Relaxed crystal structures

V17Fe3Sb16 (P2), relaxed in r2SCAN:
{"group": "P2", "cell": {"a": 9.788, "b": 7.416, "c": 9.91, "beta": 90.96}, "sites": [["V", "1a", 0, 0, 0], ["V", "2e", 0.1032, 0.6876, 0.8231], ["V", "2e", 0.109, 0.2262, 0.8084], ["V", "2e", 0.1547, 0.7281, 0.0892], ["V", "2e", 0.1855, 0.2061, 0.1076], ["V", "2e", 0.3159, 0.9631, 0.3927], ["V", "2e", 0.3441, 0.4405, 0.4092], ["V", "2e", 0.3938, 0.9489, 0.6845], ["V", "2e", 0.3974, 0.479, 0.6744], ["Fe", "1a", 0, 0.4211, 0], ["Fe", "1d", 0.5, 0.1783, 0.5], ["Fe", "1d", 0.5, 0.7387, 0.5], ["Sb", "2e", 0.0598, 0.9651, 0.2816], ["Sb", "2e", 0.0838, 0.4577, 0.2816], ["Sb", "2e", 0.2132, 0.7138, 0.5626], ["Sb", "2e", 0.2201, 0.2049, 0.5698], ["Sb", "2e", 0.2768, 0.9639, 0.9246], ["Sb", "2e", 0.2884, 0.4556, 0.9354], ["Sb", "2e", 0.4171, 0.7124, 0.2196], ["Sb", "2e", 0.4393, 0.2037, 0.218]]}

V17Fe3Sb16 (P2/m), no spin, relaxed in r2SCAN:
{"group": "P2/m", "cell": {"a": 9.484, "b": 7.525, "c": 9.611, "beta": 91.31}, "sites": [["V", "1a", 0, 0, 0], ["V", "2m", 0.3172, 0, 0.3929], ["V", "2m", 0.4013, 0, 0.6793], ["V", "2n", 0.3619, 0.5, 0.4225], ["V", "2n", 0.3989, 0.5, 0.6744], ["V", "4o", 0.1064, 0.267, 0.8239], ["V", "4o", 0.1544, 0.2299, 0.0934], ["Fe", "1b", 0, 0.5, 0], ["Fe", "2l", 0.5, 0.1846, 0.5], ["Sb", "2m", 0.0527, 0, 0.2889], ["Sb", "2m", 0.2842, 0, 0.9253], ["Sb", "2n", 0.0833, 0.5, 0.2763], ["Sb", "2n", 0.2823, 0.5, 0.9484], ["Sb", "4o", 0.2194, 0.2482, 0.567], ["Sb", "4o", 0.4232, 0.2515, 0.2183]]}

V5Mn4FeCu2 (Pmma), relaxed in r2SCAN:
{"group": "Pmma", "cell": {"a": 4.145, "b": 2.979, "c": 25.017}, "sites": [["V", "2e", 0.25, 0, 0.0422], ["V", "2e", 0.25, 0, 0.2114], ["V", "2e", 0.25, 0, 0.3802], ["V", "2e", 0.25, 0, 0.7039], ["V", "2e", 0.25, 0, 0.8734], ["Mn", "2f", 0.25, 0.5, 0.1264], ["Mn", "2f", 0.25, 0.5, 0.2951], ["Mn", "2f", 0.25, 0.5, 0.7896], ["Mn", "2f", 0.25, 0.5, 0.9579], ["Fe", "2f", 0.25, 0.5, 0.6236], ["Cu", "2e", 0.25, 0, 0.5425], ["Cu", "2f", 0.25, 0.5, 0.4641]]}

V4Mn3Cu (Pmma), relaxed in r2SCAN:
{"group": "Pmma", "cell": {"a": 4.127, "b": 2.972, "c": 33.601}, "sites": [["Cu", "2e", 0.25, 0, 0.0298], ["Cu", "2f", 0.75, 0.5, 0.0296], ["V", "2e", 0.75, 0, 0.0919], ["V", "2f", 0.25, 0.5, 0.0922], ["V", "2e", 0.25, 0, 0.1552], ["Mn", "2f", 0.75, 0.5, 0.1554], ["V", "2e", 0.75, 0, 0.2175], ["Mn", "2f", 0.25, 0.5, 0.2178], ["V", "2e", 0.25, 0, 0.2802], ["Mn", "2f", 0.75, 0.5, 0.2803], ["V", "2e", 0.75, 0, 0.343], ["Mn", "2f", 0.25, 0.5, 0.343], ["V", "2e", 0.25, 0, 0.4058], ["Mn", "2f", 0.75, 0.5, 0.4058], ["V", "2e", 0.75, 0, 0.4686], ["Mn", "2f", 0.25, 0.5, 0.4686]]}

V4CoNi3Cu4 (P2/m), relaxed in r2SCAN:
{"group": "P2/m", "cell": {"a": 4.421, "b": 2.517, "c": 24.924, "beta": 90.94}, "sites": [["Cu", "2m", 0.1686, 0, 0.0407], ["Cu", "2n", 0.6656, 0.5, 0.0421], ["Cu", "2m", 0.498, 0, 0.1253], ["Cu", "2n", 0.0022, 0.5, 0.1237], ["V", "2m", 0.8241, 0, 0.2105], ["Ni", "2n", 0.3258, 0.5, 0.2085], ["V", "2m", 0.1684, 0, 0.2932], ["Ni", "2n", 0.6665, 0.5, 0.2915], ["V", "2m", 0.4904, 0, 0.375], ["Co", "2n", -0.0053, 0.5, 0.375], ["V", "2m", 0.8349, 0, 0.4561], ["Ni", "2n", 0.3326, 0.5, 0.4596]]}

V4CoNi3Cu4 (P-1), relaxed in r2SCAN:
{"group": "P-1", "cell": {"a": 2.524, "b": 4.446, "c": 24.999, "alpha": 90.46, "beta": 90.65, "gamma": 91.54}, "sites": [["V", "2i", 0.005, 0.1865, 0.2897], ["V", "2i", 0.0372, 0.8062, 0.8752], ["V", "2i", 0.0476, 0.8191, 0.0442], ["V", "2i", 0.0608, 0.8289, 0.2077], ["Co", "2i", 0.4996, 0.6805, 0.1255], ["Ni", "2i", 0.4747, 0.6558, 0.7906], ["Ni", "2i", 0.4782, 0.3185, 0.7066], ["Ni", "2i", 0.496, 0.6679, 0.9598], ["Cu", "2i", 0.0021, 0.8341, 0.4594], ["Cu", "2i", 0.0072, 0.5069, 0.3758], ["Cu", "2i", 0.495, 0.996, 0.6233], ["Cu", "2i", 0.4981, 0.6637, 0.5417]]}

V8FeNi7Cu8 (Pm), relaxed in r2SCAN:
{"group": "Pm", "cell": {"a": 4.463, "b": 2.498, "c": 25.01, "beta": 91.92}, "sites": [["Cu", "1a", 0.1686, 0, 0.0407], ["Cu", "1b", 0.6656, 0.5, 0.0421], ["Cu", "1a", 0.5019, 0, 0.1249], ["Cu", "1b", 0.0059, 0.5, 0.1234], ["V", "1a", 0.8298, 0, 0.21], ["Ni", "1b", 0.3306, 0.5, 0.2076], ["V", "1a", 0.1713, 0, 0.2907], ["Ni", "1b", 0.6709, 0.5, 0.2907], ["V", "1a", 0.5017, 0, 0.3734], ["Ni", "1b", 0.9997, 0.5, 0.3738], ["V", "1a", 0.8324, 0, 0.4588], ["Fe", "1b", 0.3331, 0.5, 0.4587], ["V", "1a", 0.165, 0, 0.5435], ["Ni", "1b", 0.6689, 0.5, 0.5436], ["V", "1a", 0.5064, 0, 0.6267], ["Ni", "1b", 0.0027, 0.5, 0.6269], ["V", "1a", 0.8242, 0, 0.71], ["Ni", "1b", 0.326, 0.5, 0.7094], ["V", "1a", 0.1678, 0, 0.7901], ["Ni", "1b", 0.6664, 0.5, 0.7929], ["Cu", "1a", 0.4948, 0, 0.8754], ["Cu", "1b", 0.9911, 0.5, 0.8768], ["Cu", "1a", 0.8283, 0, 0.9596], ["Cu", "1b", 0.3312, 0.5, 0.9582]]}

V4CoNi3Cu4 (P4mm), relaxed in r2SCAN:
{"group": "P4mm", "cell": {"a": 2.524, "c": 43.511}, "sites": [["Cu", "1a", 0, 0, 0], ["Cu", "1b", 0.5, 0.5, 0.0409], ["Cu", "1a", 0, 0, 0.0822], ["Cu", "1b", 0.5, 0.5, 0.1234], ["Cu", "1a", 0, 0, 0.1646], ["Cu", "1b", 0.5, 0.5, 0.2058], ["Cu", "1a", 0, 0, 0.2468], ["Cu", "1b", 0.5, 0.5, 0.2883], ["V", "1a", 0, 0, 0.3338], ["Co", "1b", 0.5, 0.5, 0.3741], ["V", "1a", 0, 0, 0.4145], ["Ni", "1b", 0.5, 0.5, 0.457], ["V", "1a", 0, 0, 0.4996], ["Co", "1b", 0.5, 0.5, 0.5398], ["V", "1a", 0, 0, 0.5803], ["Ni", "1b", 0.5, 0.5, 0.6231], ["V", "1a", 0, 0, 0.6652], ["Ni", "1b", 0.5, 0.5, 0.7074], ["V", "1a", 0, 0, 0.7497], ["Ni", "1b", 0.5, 0.5, 0.7919], ["V", "1a", 0, 0, 0.8341], ["Ni", "1b", 0.5, 0.5, 0.8765], ["V", "1a", 0, 0, 0.9185], ["Ni", "1b", 0.5, 0.5, 0.9595]]}

V4CoNi3Cu4 (Pm), relaxed in r2SCAN:
{"group": "Pm", "cell": {"a": 4.422, "b": 2.521, "c": 37.296, "beta": 91.04}, "sites": [["Cu", "1a", 0.167, 0, 0.0276], ["Cu", "1b", 0.668, 0.5, 0.0274], ["Cu", "1a", 0.5053, 0, 0.0825], ["Cu", "1b", 0.0049, 0.5, 0.083], ["Cu", "1a", 0.842, 0, 0.1384], ["Cu", "1b", 0.3436, 0.5, 0.1381], ["V", "1a", 0.1661, 0, 0.1968], ["Ni", "1b", 0.6713, 0.5, 0.1934], ["V", "1a", 0.5239, 0, 0.2497], ["Co", "1b", 0.0205, 0.5, 0.2498], ["V", "1a", 0.8474, 0, 0.3044], ["Ni", "1b", 0.3488, 0.5, 0.3058], ["V", "1a", 0.1765, 0, 0.3611], ["Ni", "1b", 0.6763, 0.5, 0.361], ["V", "1a", 0.5032, 0, 0.4174], ["Ni", "1b", 0.0035, 0.5, 0.4161], ["V", "1a", 0.8356, 0, 0.472], ["Co", "1b", 0.3368, 0.5, 0.4721], ["V", "1a", 0.175, 0, 0.527], ["Ni", "1b", 0.6729, 0.5, 0.5281], ["V", "1a", 0.4959, 0, 0.5835], ["Ni", "1b", -0.0029, 0.5, 0.5831], ["V", "1a", 0.823, 0, 0.6385], ["Ni", "1b", 0.322, 0.5, 0.639], ["V", "1a", 0.1488, 0, 0.6955], ["Ni", "1b", 0.6484, 0.5, 0.694], ["V", "1a", 0.4748, 0, 0.7502], ["Co", "1b", 0.9775, 0.5, 0.75], ["V", "1a", 0.8313, 0, 0.803], ["Ni", "1b", 0.3262, 0.5, 0.8065], ["Cu", "1a", 0.1554, 0, 0.8614], ["Cu", "1b", 0.6537, 0.5, 0.8618], ["Cu", "1a", 0.492, 0, 0.9173], ["Cu", "1b", 0.9924, 0.5, 0.9168], ["Cu", "1a", 0.8303, 0, 0.9722], ["Cu", "1b", 0.3292, 0.5, 0.9724]]}
